Relaxed crystal structures

HgS (F-43m), relaxed in HSE06+D3:
{"group": "F-43m", "cell": {"a": 5.843}, "sites": [["Hg", "4a", 0, 0, 0], ["S", "4c", 0.25, 0.25, 0.25]]}

Hg2SeS (R3m), relaxed in HSE06+D3:
{"group": "R3m", "cell": {"a": 4.214, "c": 20.702}, "sites": [["Hg", "3a", 0, 0, 0], ["Hg", "3a", 0, 0, 0.4929], ["S", "3a", 0, 0, 0.1219], ["Se", "3a", 0, 0, 0.6202]]}

PbHgS2 (P3m1), relaxed in HSE06+D3:
{"group": "P3m1", "cell": {"a": 4.107, "c": 7.003}, "sites": [["S", "1a", 0, 0, 0], ["Pb", "1b", "1/3", "2/3", 0.2005], ["S", "1c", "2/3", "1/3", 0.5008], ["Hg", "1a", 0, 0, 0.6456]]}

PbHg2S3 (C2), relaxed in HSE06+D3:
{"group": "C2", "cell": {"a": 7.19, "b": 4.181, "c": 9.806, "beta": 98.7}, "sites": [["Pb", "2a", 0, 0.703, 0], ["Hg", "4c", 0.8389, 0.1239, 0.3371], ["S", "2b", 0, 0.4843, 0.5], ["S", "4c", 0.6955, 0.7526, 0.1712]]}

PbHgS2 (C2), relaxed in HSE06+D3:
{"group": "C2", "cell": {"a": 6.859, "b": 4.319, "c": 6.615, "beta": 103.31}, "sites": [["Pb", "2a", 0, 0, 0], ["Hg", "2b", 0, 0.4434, 0.5], ["S", "4c", 0.7201, 0.0521, 0.2618]]}

PbHg2SeS2 (C2), relaxed in HSE06+D3:
{"group": "C2", "cell": {"a": 7.264, "b": 4.198, "c": 9.868, "beta": 98.15}, "sites": [["Pb", "2a", 0, 0.703, 0], ["Hg", "4c", 0.8303, 0.1331, 0.3323], ["Se", "2b", 0, 0.5119, 0.5], ["S", "4c", 0.6942, 0.753, 0.1682]]}

PbHg2SeS2 (P1), relaxed in HSE06+D3:
{"group": "P1", "cell": {"a": 4.205, "b": 4.21, "c": 9.9, "alpha": 97.21, "beta": 97.66, "gamma": 60.51}, "sites": [["Pb", "1a", 0.297, 0.703, 0], ["Hg", "1a", 0.7064, 0.9927, 0.3478], ["Hg", "1a", 0.0496, 0.2899, 0.6681], ["S", "1a", 0.5168, 0.4968, 0.5146], ["Se", "1a", 0.9508, 0.4441, 0.1841], ["S", "1a", 0.5507, 0.0644, 0.837]]}

PbHgSeS (P3m1), relaxed in HSE06+D3:
{"group": "P3m1", "cell": {"a": 4.217, "c": 7.058}, "sites": [["S", "1a", 0, 0, 0], ["Pb", "1b", "1/3", "2/3", 0.1888], ["Se", "1c", "2/3", "1/3", 0.4924], ["Hg", "1a", 0, 0, 0.6497]]}

PbHg2SeS2 (C2), relaxed in HSE06+D3:
{"group": "C2", "cell": {"a": 7.261, "b": 4.161, "c": 19.808, "beta": 97.85}, "sites": [["S", "2a", 0, 0, 0], ["Pb", "4c", 0.185, 0.4595, 0.0866], ["S", "4c", 0.3918, -0.0119, 0.1702], ["Hg", "4c", 0.5129, 0.3879, 0.252], ["Se", "4c", 0.6982, 0.7669, 0.3335], ["Hg", "4c", 0.8477, 0.3802, 0.4195], ["S", "2b", 0, 0.0098, 0.5]]}

PbHg2SeS2 (R3m), relaxed in HSE06+D3:
{"group": "R3m", "cell": {"a": 4.184, "c": 31.399}, "sites": [["S", "3a", 0, 0, 0], ["Pb", "3a", 0, 0, 0.7097], ["Se", "3a", 0, 0, 0.446], ["Hg", "3a", 0, 0, 0.1481], ["S", "3a", 0, 0, 0.2275], ["Hg", "3a", 0, 0, 0.92]]}
